Relaxed crystal structures

PdVO4 (I41md), relaxed in r2SCAN:
{"group": "I4_1md", "cell": {"a": 6.405, "c": 5.998}, "sites": [["Pd", "4a", 0, 0, 0], ["V", "4a", 0, 0, 0.498], ["O", "8b", 0, 0.3032, 0.5092], ["O", "8b", 0, 0.3111, 0.987]]}
